Relaxed point defects in Cu4WCa3O8 (R-3m)

Each is one defect in a periodic cell, named by the atoms that it adds and removes. Nearby atoms may have rearranged, and its site needn't be the most stable one. Unless it was free, the lattice is the bulk crystal's, which may come from another functional.

O in place of one Cu atom (Ca12Cu15O33W4, charge -2, atomic moments summing to 1 μB), relaxed in r2SCAN:
64
Lattice="-6.8466 -3.9529 5.6533 0 7.9058 5.6533 -6.8466 3.9529 -5.6533" pbc="T T T"
O -6.859 3.842 -3.855
Ca -6.838 1.948 -2.656
O -8.904 2.783 -1.769
O -4.794 2.794 -1.771
O -6.887 6.235 -1.8
Cu -8.827 3 0.05
Cu -11.728 3.055 0.043
Cu -4.87 3.191 0.024
Cu -1.988 3.159 0.034
Cu -3.469 5.6 0.005
Cu -10.321 5.674 0.019
Cu -6.79 5.844 -0.034
Cu -5.358 8.934 0.038
Cu -8.353 9.201 0.041
Cu -6.951 11.582 0.005
O -10.289 2.238 1.028
O -10.276 -0.56 1.642
O -3.427 -0.429 1.711
O -12.542 3.185 1.691
O -8.025 3.17 1.7
O -6.865 -0.112 1.804
O -5.304 3.17 1.816
O -1.564 3.165 1.824
O -6.795 5.561 1.755
O -10.29 5.793 1.815
O -3.444 5.793 1.795
O -4.905 9.017 1.798
O -8.798 9.059 1.796
Ca -11.873 0.978 2.456
Ca -8.691 0.973 2.488
Ca -5.12 0.929 2.713
Ca -1.744 0.928 2.741
Ca -10.281 3.8 2.828
W -6.779 3.92 2.845
W -0.086 3.922 2.848
Ca -11.992 6.863 2.808
Ca -8.565 6.863 2.774
Ca -5.121 6.893 2.792
W -10.279 9.768 2.86
Ca -6.874 -2.002 3.004
Ca -3.434 3.929 3.052
O -10.272 8.201 3.785
O -3.423 8.175 3.829
O -8.916 -1.155 3.888
O -4.798 -1.162 3.879
O -10.296 1.792 3.874
O -3.443 1.841 3.882
O -6.813 2.282 3.855
O -12.335 4.713 3.89
O -8.222 4.722 3.878
O -5.433 4.808 3.934
O -1.434 4.82 3.925
O -6.862 7.797 3.879
Cu -6.843 1.899 5.625
Cu -3.404 7.782 5.589
Cu -8.336 5.033 5.677
Cu -5.371 5.207 5.709
Cu -6.791 7.617 5.666
O -6.905 1.612 7.413
O -8.802 5.078 7.439
O -4.918 5.101 7.461
Ca -8.594 2.944 8.406
W -10.278 5.936 8.418
O -6.868 3.847 9.526

O in place of one W atom (Ca12Cu16O33W3, charge -8), loosely relaxed in r2SCAN:
64
Lattice="-6.8466 -3.9529 5.6533 0 7.9058 5.6533 -6.8466 3.9529 -5.6533" pbc="T T T"
O -6.828 3.959 -3.949
W -6.825 7.802 -2.834
O -8.783 2.806 -2.02
O -4.874 2.854 -1.975
O -6.715 6.036 -1.966
Cu -8.917 2.753 -0.215
Cu -4.923 2.848 -0.151
Cu -6.334 6.171 -0.145
Cu -6.74 0.025 0.002
Cu -3.678 0.151 -0.011
Cu -1.743 2.887 -0.027
Cu -10.166 5.998 0.039
Cu -3.559 6.039 -0.044
Cu -8.19 7.802 0.196
O -6.993 6.79 1.427
O -9.17 2.658 1.501
O -8.882 9.153 1.529
O -4.953 2.88 1.599
O -12.411 3.153 1.559
O -10.186 -0.367 1.714
O -3.45 -0.23 1.742
O -3.307 6.009 1.706
O -4.777 9.035 1.715
O -6.829 -0.098 1.769
O -1.471 3.072 1.751
O -10.234 5.988 1.819
Ca -11.848 1.048 2.512
Ca -6.827 9.826 2.62
Ca -8.522 1.022 2.813
Ca -1.709 0.972 2.801
Ca -3.439 3.921 2.776
Ca -5.158 6.904 2.754
Ca -5.174 1.059 2.854
Ca -9.928 4.043 3.02
Ca -11.85 6.769 3.107
Ca -8.512 6.761 3.15
Ca -1.903 6.656 3.259
O -4.798 -1.157 3.734
O -8.834 -1.198 3.843
O -10.371 1.95 3.846
O -12.253 4.463 3.829
O -10.139 8.48 3.829
O -3.347 1.958 3.906
O -7.938 4.745 3.859
O -6.767 8.044 3.882
O -3.444 8.328 3.87
O -1.332 4.468 4.02
O -6.867 1.482 4.147
O -4.071 5.553 4.128
O -10.32 5.994 4.684
Cu -5.088 -1.003 5.499
Cu -6.862 -3.881 5.585
Cu -11.556 4.657 5.568
Cu -8.397 4.868 5.6
Cu -10.14 7.804 5.557
Cu -4.599 5.267 5.764
Cu -6.965 1.759 5.86
O -8.853 5.094 7.369
O -4.931 4.936 7.504
O -6.935 1.641 7.662
W -3.397 5.905 8.232
W -10.232 5.918 8.369
Ca -6.844 5.884 8.458
O -6.907 3.878 9.467

Ca in place of one O atom (Ca13Cu16O31W4, charge +2), loosely relaxed in r2SCAN:
64
Lattice="-6.8466 -3.9529 5.6533 0 7.9058 5.6533 -6.8466 3.9529 -5.6533" pbc="T T T"
W -10.284 1.938 -2.763
W -3.41 1.938 -2.764
W -6.847 7.867 -2.85
Ca -5.042 4.935 -2.716
O -6.848 6.153 -1.853
O -8.832 2.813 -1.748
O -4.861 2.81 -1.745
Cu -6.839 11.042 -0.06
Cu -8.675 3.043 0.047
Cu -11.29 3.481 0.045
Cu -2.398 3.478 0.042
Cu -6.849 5.873 -0.046
Cu -5.016 3.037 0.05
Cu -10.338 5.768 0.09
Cu -3.343 5.77 0.089
Cu -8.293 9.062 0.083
Cu -5.395 9.061 0.081
O -6.846 0.068 1.73
O -12.282 3.05 1.668
O -1.412 3.05 1.668
O -6.847 5.54 1.737
O -8.277 3.14 1.809
O -5.416 3.139 1.812
O -8.92 9.05 1.839
O -4.774 9.049 1.84
O -10.27 -0.359 1.86
O -3.429 -0.359 1.859
O -10.34 5.89 1.876
O -3.35 5.893 1.875
Ca -8.535 0.976 2.826
Ca -5.159 0.977 2.832
W -6.847 3.947 2.822
Ca -8.573 6.889 2.826
Ca -5.121 6.889 2.823
Ca -1.805 0.982 2.932
Ca -12.011 6.921 2.906
Ca -1.683 6.923 2.914
Ca -6.847 9.829 2.892
Ca -10.265 3.935 2.955
Ca -3.427 3.937 2.953
O -6.847 7.884 3.805
O -8.754 -1.202 3.946
O -6.848 2.333 3.892
O -12.338 4.674 3.922
O -1.355 4.676 3.924
O -8.236 4.77 3.898
O -5.456 4.771 3.896
O -4.937 -1.203 3.95
O -10.239 1.93 3.953
O -3.45 1.931 3.953
O -10.3 8.263 3.978
O -3.396 8.265 3.978
Ca -6.843 -1.938 5.438
Cu -6.842 7.914 5.597
Cu -6.855 1.972 5.661
Cu -8.582 4.929 5.655
Cu -5.112 4.935 5.653
Cu -10.394 7.829 5.729
Cu -3.322 7.842 5.731
O -6.849 1.584 7.431
O -8.914 5.08 7.424
O -4.781 5.083 7.423
Ca -6.848 5.904 8.04
O -6.846 4.2 9.633

Ca in place of one O atom (Ca13Cu16O31W4, charge +4), loosely relaxed in r2SCAN:
64
Lattice="-6.8466 -3.9529 5.6533 0 7.9058 5.6533 -6.8466 3.9529 -5.6533" pbc="T T T"
W -10.296 1.969 -2.748
W -3.398 1.969 -2.747
Ca -6.847 1.895 -2.597
O -6.848 6.155 -1.871
O -8.848 2.843 -1.743
O -4.844 2.839 -1.739
Cu -6.847 10.691 -0.287
Cu -6.85 5.855 -0.064
Cu -11.257 3.539 0.049
Cu -2.432 3.538 0.046
Cu -8.679 3.059 0.057
Cu -5.011 3.053 0.06
Cu -10.338 5.811 0.095
Cu -3.347 5.81 0.094
Cu -8.474 8.894 0.057
Cu -5.221 8.896 0.058
O -12.305 3.061 1.653
O -1.387 3.061 1.651
O -6.846 5.539 1.72
O -10.261 -0.353 1.843
O -3.438 -0.353 1.843
O -6.845 -0.003 1.774
O -8.273 3.144 1.814
O -5.42 3.143 1.815
O -8.826 9.129 1.818
O -4.87 9.129 1.82
O -10.325 5.899 1.873
O -3.367 5.901 1.87
Ca -8.514 0.997 2.82
Ca -5.179 0.998 2.826
W -6.846 3.96 2.833
Ca -8.548 6.897 2.79
Ca -5.146 6.897 2.788
Ca -10.219 3.95 2.948
Ca -3.473 3.951 2.946
Ca -11.976 6.919 2.871
Ca -1.718 6.919 2.873
Ca -11.843 1.012 2.991
Ca -1.852 1.013 2.986
O -6.847 2.347 3.899
O -12.334 4.669 3.918
O -1.361 4.669 3.917
O -8.23 4.794 3.896
O -5.461 4.795 3.895
O -6.847 7.845 3.858
O -8.772 -1.221 3.964
O -4.919 -1.222 3.968
O -10.205 1.953 3.965
O -3.486 1.955 3.967
O -10.243 8.286 3.951
O -3.453 8.286 3.951
Ca -6.844 -1.884 5.445
Cu -8.592 4.973 5.649
Cu -5.102 4.976 5.648
Cu -6.844 7.836 5.642
Cu -6.849 1.987 5.667
Cu -10.163 7.86 5.711
Cu -3.542 7.862 5.711
O -6.847 1.587 7.437
O -8.949 5.084 7.422
O -4.747 5.085 7.423
Ca -6.848 5.854 8.065
W -6.847 -0.054 8.415
O -6.848 4.136 9.781

Ca in place of one O atom (Ca13Cu16O31W4, charge +3, atomic moments summing to 0.6 μB), loosely relaxed in r2SCAN:
64
Lattice="-6.8466 -3.9529 5.6533 0 7.9058 5.6533 -6.8466 3.9529 -5.6533" pbc="T T T"
W -10.295 1.949 -2.753
W -3.399 1.947 -2.754
Ca -6.847 1.918 -2.691
O -6.848 6.155 -1.864
O -8.846 2.823 -1.742
O -4.846 2.819 -1.739
Cu -6.852 5.859 -0.06
Cu -6.847 10.957 -0.103
Cu -2.407 3.506 0.049
Cu -5.006 3.048 0.057
Cu -8.684 3.056 0.054
Cu -11.279 3.506 0.055
Cu -10.331 5.775 0.088
Cu -3.345 5.778 0.087
Cu -8.398 8.985 0.061
Cu -5.297 8.989 0.06
O -6.845 0.03 1.738
O -12.3 3.058 1.667
O -1.391 3.058 1.665
O -6.847 5.537 1.723
O -8.277 3.143 1.814
O -5.414 3.141 1.816
O -8.886 9.095 1.825
O -4.811 9.095 1.825
O -10.255 -0.361 1.855
O -3.444 -0.36 1.854
O -10.335 5.889 1.871
O -3.355 5.891 1.869
Ca -8.521 0.984 2.82
Ca -5.172 0.984 2.829
W -6.846 3.954 2.827
Ca -8.562 6.892 2.797
Ca -5.133 6.892 2.792
Ca -1.824 0.988 2.947
Ca -11.995 6.916 2.888
Ca -1.699 6.916 2.894
Ca -11.869 0.988 2.954
Ca -10.24 3.941 2.959
Ca -3.452 3.942 2.957
O -6.847 7.87 3.814
O -6.847 2.34 3.894
O -12.337 4.677 3.915
O -1.357 4.676 3.916
O -8.23 4.786 3.896
O -5.461 4.787 3.895
O -8.76 -1.215 3.959
O -4.93 -1.215 3.966
O -10.225 1.934 3.954
O -3.462 1.935 3.955
O -10.273 8.269 3.965
O -3.423 8.27 3.964
Ca -6.843 -1.916 5.463
Cu -6.843 7.866 5.605
Cu -6.855 1.981 5.663
Cu -8.572 4.963 5.654
Cu -5.122 4.974 5.653
Cu -10.26 7.835 5.721
Cu -3.452 7.842 5.721
O -6.848 1.585 7.431
O -8.923 5.079 7.426
O -4.772 5.082 7.427
Ca -6.848 5.883 8.067
W -6.847 -0.045 8.438
O -6.848 4.16 9.7

Ca in place of one Cu atom (Ca13Cu15O32W4, charge +1), relaxed in r2SCAN:
64
Lattice="-6.8466 -3.9529 5.6533 0 7.9058 5.6533 -6.8466 3.9529 -5.6533" pbc="T T T"
O -6.667 3.99 -3.984
Ca -5.122 4.948 -2.487
O -8.832 2.804 -1.794
O -4.816 2.716 -1.741
O -6.877 6.315 -1.735
Cu -5.16 2.743 0.04
Cu -8.594 3.219 -0.043
Cu -10.032 5.809 -0.032
Cu -7.12 5.936 0.026
Cu -8.521 8.928 0.028
Cu -11.896 3.098 0.061
O -1.358 3.147 1.742
O -8.218 3.187 1.731
O -4.788 9.087 1.7
O -3.399 -0.379 1.767
O -10.347 -0.333 1.796
O -6.762 -0.029 1.793
O -12.237 3.085 1.837
O -5.406 3.115 1.797
O -6.862 5.583 1.786
O -10.149 5.916 1.759
O -3.316 5.942 1.815
O -8.833 9.05 1.809
Ca -8.537 0.996 2.669
Ca -1.664 0.97 2.743
Ca -6.819 -1.976 2.846
W -10.24 -1.94 2.792
W -13.685 3.952 2.826
Ca -10.221 3.953 2.831
W -6.819 3.952 2.825
Ca -3.402 3.954 2.836
Ca -5.093 6.922 2.76
Ca -6.819 9.88 2.822
Ca -5.094 0.982 2.879
W -10.245 9.846 2.858
Ca -8.535 6.911 2.97
O -8.836 -1.138 3.843
O -3.316 1.955 3.833
O -12.238 4.821 3.817
O -10.145 1.983 3.887
O -6.863 2.318 3.861
O -8.216 4.724 3.917
O -5.416 4.797 3.857
O -1.353 4.765 3.911
O -6.757 7.923 3.858
O -10.344 8.236 3.85
O -3.396 8.284 3.879
O -4.789 -1.176 3.952
Cu -8.538 -0.996 5.625
Cu -7.116 1.963 5.621
Cu -11.907 4.813 5.594
Cu -5.203 5.205 5.615
Ca -11.727 7.899 5.648
Cu -3.406 7.9 5.649
Cu -10.031 2.072 5.679
Cu -8.559 4.718 5.695
Cu -6.618 7.876 5.652
Cu -0.685 7.897 5.65
O -6.875 1.587 7.383
O -8.825 5.106 7.446
O -4.822 5.194 7.393
Ca -5.123 2.96 8.13
Ca -8.509 2.983 8.549
O -6.668 3.908 9.632

Ca in place of one W atom (Ca13Cu16O32W3, charge -4), relaxed in r2SCAN:
64
Lattice="-6.8466 -3.9529 5.6533 0 7.9058 5.6533 -6.8466 3.9529 -5.6533" pbc="T T T"
O -6.841 3.957 -3.867
W -10.266 1.978 -2.827
W -3.423 1.978 -2.827
W -6.845 7.906 -2.824
O -8.836 2.801 -1.843
O -4.85 2.8 -1.839
O -6.844 6.259 -1.834
Cu -8.629 2.896 -0.052
Cu -10.144 0.001 0.002
Cu -6.838 0.017 0
Cu -3.549 0.002 0.002
Cu -5.055 2.887 -0.047
Cu -6.853 6.028 -0.044
O -8.599 2.934 1.698
O -5.088 2.932 1.702
O -6.845 5.98 1.705
O -10.259 -0.37 1.758
O -3.43 -0.37 1.757
O -6.84 -0.075 1.784
O -12.299 3.155 1.757
O -1.39 3.157 1.756
O -10.341 5.983 1.782
O -3.345 5.98 1.78
O -8.882 9.071 1.755
O -4.806 9.071 1.753
Ca -6.844 -1.96 2.849
Ca -11.965 0.998 2.794
Ca -8.539 1.015 2.83
Ca -5.145 1.015 2.835
Ca -1.722 0.999 2.788
Ca -10.239 3.957 2.809
Ca -6.844 3.953 2.832
Ca -3.447 3.954 2.811
Ca -8.543 6.897 2.827
Ca -5.146 6.897 2.823
Ca -6.842 9.865 2.777
Ca -11.965 6.912 2.873
Ca -1.725 6.911 2.874
O -8.879 -1.165 3.892
O -4.809 -1.166 3.894
O -10.337 1.944 3.864
O -3.345 1.942 3.867
O -12.293 4.747 3.89
O -1.395 4.747 3.894
O -8.615 4.972 3.944
O -5.072 4.974 3.945
O -6.843 7.993 3.867
O -10.257 8.284 3.901
O -3.431 8.283 3.901
O -6.845 1.925 3.96
Cu -10.261 1.999 5.648
Cu -11.903 4.834 5.645
Cu -1.788 4.828 5.648
Cu -6.841 -3.934 5.653
Cu -8.602 -0.896 5.65
Cu -5.09 -0.905 5.652
Cu -6.845 1.87 5.708
Cu -3.414 2.003 5.651
Cu -8.686 4.995 5.692
Cu -5 4.992 5.693
O -6.845 1.652 7.5
O -8.846 5.102 7.489
O -4.844 5.102 7.49
O -6.846 3.962 9.52

Cu in place of one O atom (Ca12Cu17O31W4, charge +1), loosely relaxed in r2SCAN:
64
Lattice="-6.8466 -3.9529 5.6533 0 7.9058 5.6533 -6.8466 3.9529 -5.6533" pbc="T T T"
W -10.263 1.98 -2.828
W -3.432 1.982 -2.829
W -6.843 7.937 -2.759
Ca -8.631 4.929 -2.73
Ca -5.065 4.929 -2.733
Ca -6.846 1.899 -2.574
O -6.847 6.219 -1.805
O -8.827 2.835 -1.742
O -4.867 2.834 -1.741
Cu -6.807 11.446 -0.139
Cu -8.74 3.224 0.042
Cu -4.955 3.211 0.045
Cu -10.26 5.621 0.02
Cu -3.41 5.616 0.02
Cu -6.857 5.85 -0.034
Cu -11.784 3.132 0.06
Cu -1.912 3.155 0.054
Cu -8.292 9.254 0.071
Cu -5.398 9.252 0.071
O -10.35 -0.359 1.735
O -3.352 -0.354 1.745
O -6.847 5.548 1.743
O -6.846 -0.156 1.799
O -1.453 3.118 1.841
O -8.296 3.191 1.808
O -5.399 3.187 1.81
O -10.236 5.789 1.804
O -3.449 5.791 1.804
O -8.778 9.108 1.841
O -4.915 9.105 1.841
O -12.228 3.127 1.85
Ca -8.558 0.973 2.661
Ca -5.141 0.973 2.675
W -6.847 3.947 2.839
Ca -8.559 6.89 2.767
Ca -5.133 6.887 2.761
Ca -3.447 3.947 3.05
Ca -6.847 -1.98 3.088
Ca -10.243 3.947 3.054
O -6.85 2.269 3.808
O -10.311 8.246 3.837
O -3.388 8.25 3.845
O -8.958 -1.093 3.914
O -4.737 -1.097 3.919
O -10.205 1.878 3.888
O -3.487 1.884 3.889
O -12.335 4.82 3.945
O -8.201 4.791 3.931
O -5.49 4.79 3.927
O -1.355 4.818 3.945
O -6.844 7.792 3.882
Cu -6.861 1.824 5.553
Cu -10.569 7.852 5.6
Cu -3.17 7.863 5.612
Cu -8.307 5.249 5.692
Cu -5.384 5.258 5.687
Cu -6.841 7.566 5.667
Cu -6.863 -2.248 6.41
O -6.849 1.483 7.325
O -8.878 5.214 7.42
O -4.815 5.218 7.415
Ca -8.573 2.969 8.28
Ca -5.119 2.968 8.259
O -6.839 3.801 9.327

Cu in place of one O atom (Ca12Cu17O31W4, charge +3), loosely relaxed in r2SCAN:
64
Lattice="-6.8466 -3.9529 5.6533 0 7.9058 5.6533 -6.8466 3.9529 -5.6533" pbc="T T T"
W -10.244 2.005 -2.758
Ca -8.644 4.994 -2.605
Ca -6.841 1.864 -2.523
O -4.851 2.893 -1.797
O -6.776 6.213 -1.81
O -8.803 2.849 -1.722
Cu -6.582 10.453 -0.431
Cu -1.147 0.605 -0.318
Cu -3.412 0.006 0.035
Cu -5.032 3.278 -0.007
Cu -11.738 3.36 0.038
Cu -3.621 5.81 0.028
Cu -6.579 5.856 -0.028
Cu -8.478 9.014 0.044
Cu -1.81 2.931 0.105
Cu -8.676 3.086 0.086
Cu -5.124 8.697 0.13
O -10.256 -0.373 1.755
O -3.351 -0.305 1.8
O -6.895 -0.051 1.837
O -12.258 3.198 1.796
O -5.419 3.211 1.777
O -6.803 5.56 1.752
O -10.308 5.858 1.833
O -3.463 5.88 1.811
O -8.779 9.156 1.818
O -1.439 3.098 1.864
O -8.29 3.162 1.858
O -4.888 9.04 1.886
Ca -5.149 1.033 2.692
Ca -8.531 6.896 2.677
W -10.27 -1.955 2.836
Ca -11.908 1.032 2.768
W -13.675 3.936 2.828
Ca -6.797 -1.934 2.92
Ca -8.535 1.018 2.891
W -6.839 3.967 2.851
Ca -5.139 6.869 2.904
Ca -10.227 3.979 3.017
Ca -3.457 3.968 2.97
O -4.743 -1.093 3.929
O -10.329 1.922 3.889
O -3.513 1.944 3.926
O -6.8 2.328 3.879
O -8.201 4.838 3.911
O -1.366 4.786 3.916
O -6.903 7.791 3.926
O -10.214 8.279 3.877
O -3.398 8.267 3.911
O -8.902 -1.178 3.974
O -12.328 4.778 3.998
O -5.463 4.772 3.956
Cu -6.591 1.927 5.635
Cu -10.026 7.856 5.633
Cu -3.593 1.777 5.708
Cu -5.26 5.083 5.726
Cu -8.366 5.273 5.677
Cu -6.972 7.66 5.711
O -6.806 1.581 7.414
O -8.869 5.19 7.44
O -4.798 5.196 7.474
Ca -8.568 2.955 8.277
Ca -5.091 3.013 8.387
O -6.854 3.928 9.647

Cu in place of one O atom (Ca12Cu17O31W4, charge -1), loosely relaxed in r2SCAN:
64
Lattice="-6.8466 -3.9529 5.6533 0 7.9058 5.6533 -6.8466 3.9529 -5.6533" pbc="T T T"
Ca -8.61 4.935 -2.762
Ca -6.84 1.898 -2.713
W -6.843 7.933 -2.73
O -8.784 2.824 -1.771
O -4.904 2.827 -1.774
O -6.845 6.199 -1.791
Cu -6.82 11.391 -0.088
Cu -11.878 3.141 0.034
Cu -8.681 3.189 0.011
Cu -4.995 3.19 0.011
Cu -1.855 3.177 0.032
Cu -10.258 5.664 0.009
Cu -3.422 5.65 0.003
Cu -6.845 5.856 -0.01
Cu -8.135 9.292 0.117
Cu -5.529 9.307 0.103
O -10.378 -0.367 1.717
O -3.322 -0.363 1.736
O -6.842 -0.137 1.801
O -12.215 3.14 1.838
O -1.478 3.144 1.839
O -8.284 3.184 1.789
O -5.402 3.185 1.789
O -6.843 5.56 1.778
O -10.231 5.822 1.799
O -3.454 5.817 1.793
O -8.852 9.03 1.85
O -4.839 9.023 1.851
Ca -8.581 0.96 2.65
Ca -5.114 0.964 2.663
W -6.842 3.932 2.843
Ca -8.578 6.891 2.828
Ca -5.105 6.893 2.826
W -10.265 9.868 2.823
Ca -11.933 0.98 2.871
Ca -10.283 3.953 3.013
Ca -3.4 3.957 3.02
Ca -6.849 -1.957 3.15
O -6.846 2.268 3.824
O -4.728 -1.054 3.901
O -8.966 -1.042 3.892
O -10.223 1.887 3.863
O -3.472 1.896 3.871
O -12.301 4.811 3.944
O -8.212 4.771 3.933
O -5.474 4.772 3.934
O -6.843 7.828 3.878
O -3.329 8.247 3.882
O -10.362 8.255 3.893
O -1.379 4.821 3.958
Cu -6.856 1.759 5.565
Cu -10.906 7.827 5.616
Cu -2.896 7.885 5.632
Cu -8.294 5.212 5.701
Cu -5.392 5.22 5.702
Cu -6.838 7.588 5.665
Cu -6.887 -2.289 6.316
O -6.846 1.532 7.363
O -8.826 5.217 7.439
O -4.857 5.215 7.438
Ca -8.551 2.957 8.317
Ca -5.142 2.954 8.31
W -10.273 5.922 8.464
O -6.845 3.84 9.335

Cu in place of one O atom (Ca12Cu17O31W4, charge +2, atomic moments summing to 0.7 μB), loosely relaxed in r2SCAN:
64
Lattice="-6.8466 -3.9529 5.6533 0 7.9058 5.6533 -6.8466 3.9529 -5.6533" pbc="T T T"
W -10.255 1.995 -2.783
W -3.418 1.987 -2.795
W -6.834 7.906 -2.804
Ca -8.637 4.987 -2.653
Ca -6.849 1.873 -2.605
O -4.88 2.876 -1.805
O -6.798 6.213 -1.805
O -8.805 2.837 -1.743
Cu -6.435 10.611 -0.261
Cu -0.872 0.715 -0.134
Cu -3.235 0.04 0.047
Cu -5.065 3.255 -0.018
Cu -3.629 5.821 0.031
Cu -6.579 5.862 -0.022
Cu -8.391 9.106 0.045
Cu -1.789 2.935 0.109
Cu -8.64 3.058 0.057
Cu -5.13 8.705 0.127
O -10.284 -0.373 1.759
O -3.375 -0.329 1.806
O -6.909 -0.051 1.823
O -12.272 3.178 1.794
O -8.292 3.155 1.835
O -5.427 3.205 1.772
O -6.805 5.562 1.76
O -10.31 5.855 1.811
O -3.457 5.895 1.819
O -8.815 9.131 1.81
O -1.452 3.137 1.877
O -4.862 9.01 1.891
Ca -5.156 1.015 2.684
Ca -8.55 6.893 2.686
Ca -11.942 1.018 2.757
W -6.85 3.96 2.843
Ca -6.81 -1.941 2.911
Ca -8.561 1.007 2.87
Ca -5.129 6.873 2.937
Ca -10.248 3.964 2.978
Ca -3.45 3.973 2.97
O -4.764 -1.105 3.917
O -10.347 1.918 3.886
O -3.513 1.937 3.894
O -6.814 2.319 3.873
O -8.217 4.824 3.905
O -5.47 4.757 3.949
O -1.361 4.812 3.92
O -6.913 7.815 3.902
O -10.239 8.266 3.874
O -3.376 8.271 3.923
O -8.914 -1.145 3.97
O -12.304 4.755 3.987
Cu -6.596 1.921 5.632
Cu -10.183 7.816 5.626
Cu -5 -0.697 5.676
Cu -3.603 1.779 5.681
Cu -5.268 5.033 5.721
Cu -8.392 5.258 5.673
Cu -6.985 7.685 5.692
O -6.804 1.589 7.416
O -8.862 5.194 7.445
O -4.823 5.173 7.467
Ca -8.557 2.969 8.334
Ca -5.102 2.998 8.392
O -6.841 3.926 9.638

Cu in place of one Ca atom (Ca11Cu17O32W4, charge -1), relaxed in r2SCAN:
64
Lattice="-6.8466 -3.9529 5.6533 0 7.9058 5.6533 -6.8466 3.9529 -5.6533" pbc="T T T"
O -6.873 3.972 -3.852
O -4.809 2.748 -1.786
O -8.859 2.853 -1.774
O -6.794 6.263 -1.776
Cu -10.253 0.004 0
Cu -6.858 0.012 -0.002
Cu -3.403 0.003 -0.001
Cu -0.031 0.012 -0.004
Cu -8.56 2.944 0.01
Cu -11.978 2.959 0.005
Cu -5.114 3.066 -0.031
Cu -6.82 5.93 0.001
Cu -8.588 8.8 0.015
Cu -3.433 5.605 0.1
O -5.647 3.177 1.683
O -1.199 3.169 1.688
O -10.275 5.989 1.687
O -10.268 -0.418 1.751
O -3.42 -0.284 1.785
O -6.83 0.018 1.803
O -12.16 3.099 1.799
O -8.377 3.094 1.805
O -6.89 5.593 1.776
O -4.835 8.995 1.775
O -8.887 9.111 1.772
O -3.427 5.604 1.929
W -3.422 -1.92 2.835
Ca -11.962 0.98 2.819
Ca -8.576 0.978 2.837
Ca -5.126 1.11 2.786
Ca -1.721 1.109 2.805
W -13.636 3.949 2.823
Ca -10.27 3.952 2.823
W -6.901 3.951 2.824
Cu -3.426 3.957 2.833
Ca -1.72 6.794 2.85
Ca -11.963 6.921 2.839
Ca -8.577 6.925 2.817
W -3.425 9.822 2.812
Ca -6.849 9.882 2.82
Ca -5.128 6.793 2.872
O -3.427 2.303 3.725
O -8.379 4.808 3.842
O -6.834 7.892 3.848
O -8.882 -1.212 3.869
O -4.834 -1.096 3.874
O -6.89 2.31 3.877
O -12.161 4.8 3.85
O -3.421 8.189 3.866
O -10.267 8.323 3.9
O -10.273 1.917 3.965
O -5.643 4.719 3.966
O -1.2 4.727 3.958
Cu -8.572 -0.926 5.628
Cu -3.431 2.306 5.553
Cu -11.978 4.927 5.645
Cu -8.567 4.95 5.635
Cu -6.823 1.98 5.653
Cu -5.092 4.804 5.679
O -6.795 1.639 7.429
O -8.864 5.049 7.419
O -4.805 5.149 7.434
Ca -6.845 5.927 8.469
O -6.874 3.94 9.498

Cu in place of one W atom (Ca12Cu17O32W3, charge -5), relaxed in r2SCAN:
64
Lattice="-6.8466 -3.9529 5.6533 0 7.9058 5.6533 -6.8466 3.9529 -5.6533" pbc="T T T"
O -6.841 3.956 -3.864
W -10.266 1.977 -2.828
O -8.836 2.803 -1.82
O -4.848 2.802 -1.813
O -6.844 6.258 -1.822
Cu -10.137 -0.001 0.001
Cu -6.842 0.014 0
Cu -3.552 0.003 0.002
Cu -11.873 3.041 0.014
Cu -8.567 2.96 -0.038
Cu -5.123 2.961 -0.032
Cu -1.819 3.046 0.014
Cu -6.848 5.928 -0.038
O -8.46 3.02 1.709
O -5.241 3.026 1.716
O -6.844 5.82 1.713
O -10.254 -0.352 1.764
O -3.435 -0.353 1.764
O -6.842 -0.054 1.792
O -12.286 3.156 1.766
O -1.401 3.157 1.765
O -10.325 5.967 1.791
O -3.362 5.965 1.789
O -8.868 9.058 1.755
O -4.821 9.058 1.757
W -10.269 -1.975 2.826
Ca -6.845 -1.954 2.844
Ca -11.958 0.994 2.797
Ca -1.729 0.994 2.794
Ca -8.502 1.084 2.829
Ca -5.186 1.086 2.831
W -13.69 3.954 2.827
Ca -10.155 3.956 2.817
Cu -6.845 3.953 2.822
Ca -3.533 3.954 2.815
Ca -8.501 6.824 2.828
Ca -5.185 6.825 2.826
Ca -6.843 9.86 2.79
Ca -11.958 6.914 2.865
Ca -1.73 6.915 2.863
O -8.864 -1.152 3.892
O -4.823 -1.153 3.893
O -10.325 1.954 3.859
O -3.361 1.953 3.86
O -6.844 2.087 3.945
O -12.283 4.749 3.883
O -1.403 4.75 3.884
O -8.453 4.877 3.931
O -5.22 4.884 3.937
O -6.844 7.969 3.86
O -10.253 8.264 3.892
O -3.434 8.263 3.892
Cu -1.836 4.848 5.633
Cu -11.849 4.854 5.633
Cu -6.841 -3.937 5.653
Cu -10.265 1.996 5.65
Cu -6.845 1.977 5.695
Cu -3.417 1.999 5.652
Cu -8.595 4.931 5.677
Cu -5.09 4.928 5.683
O -6.844 1.652 7.479
O -8.845 5.102 7.462
O -4.845 5.1 7.468
O -6.846 3.96 9.516
